GdSnO (P4/nmm)

The starting structure is a guess, made by putting other elements into another crystal's structure, and relaxing or resizing it with learned potentials.

How was it computed?
PBEsol: plane-wave DFT (our DFT code), gave the structure
MACE-MPA-0: machine-learned potential, relaxed for itself
r2SCAN: meta-GGA DFT (our DFT code), relaxed for itself

Computing times, on virtual CPUs of a shared AMD EPYC server
Method | k-points | One run
PBEsol (our DFT code) | 10×10×5 | 2.1 min on 1 CPU
TASK (VASP) | 10×10×5 | not given
r2SCAN (our DFT code) | 10×10×5 | 97 s on 1 CPU
HSE06 (our DFT code) | 8×8×4 | 2.6 min on 8 CPUs
MACE-MPA-0 | n/a | under 1 s on 1 CPU
One run is the wall time to compute the 6-atom cell from scratch, at fixed geometry with those k-points, plus any analysis of its bands, orbitals and charges, which differs between methods.

PBEsol: Without U the 4f levels lie too near the Fermi level. r2SCAN: Without U the 4f levels lie too near the Fermi level. The density of states is a broadened average over interpolated bands, and can be 20% or more from the value at the Fermi level itself. Bulk GdSnO was computed with parallel spins. At its relaxed geometry under PBEsol, the lower of two antiparallel starts ends within 15 meV per magnetic atom, so the true order is left open.

Where are the atoms?
{"space_group": "P4/nmm (No. 129, origin choice 1)", "abc_angstrom": [3.93, 3.93, 7.865], "angles": [90, 90, 90], "sites": [["O", "2a", 0, 0, 0], ["Sn", "2c", 0, 0.5, 0.4194], ["Gd", "2c", 0.5, 0, 0.1403]]}

What does the calculation predict?
Formation energy (eV/atom): PBEsol gives −2.247, MACE-MPA-0 gives −2.273, r2SCAN gives −2.305
Spin moment per atom (μB): PBEsol gives 2.32, r2SCAN gives 2.33
Volume per atom (Å³): PBEsol gives 20.25, MACE-MPA-0 gives 21.41, r2SCAN gives 20.88
Bulk modulus (GPa): MACE-MPA-0 gives 74
Density of states at E_F (states/eV per atom): PBEsol gives 0.22, r2SCAN gives 0.20

It has no band gap in PBEsol, and the states at the Fermi level are mainly Sn p. It has none in HSE06 either.

What is known of its stability?
At 0 K, MACE-MPA-0 finds no imaginary vibration in a supercell of 24 atoms.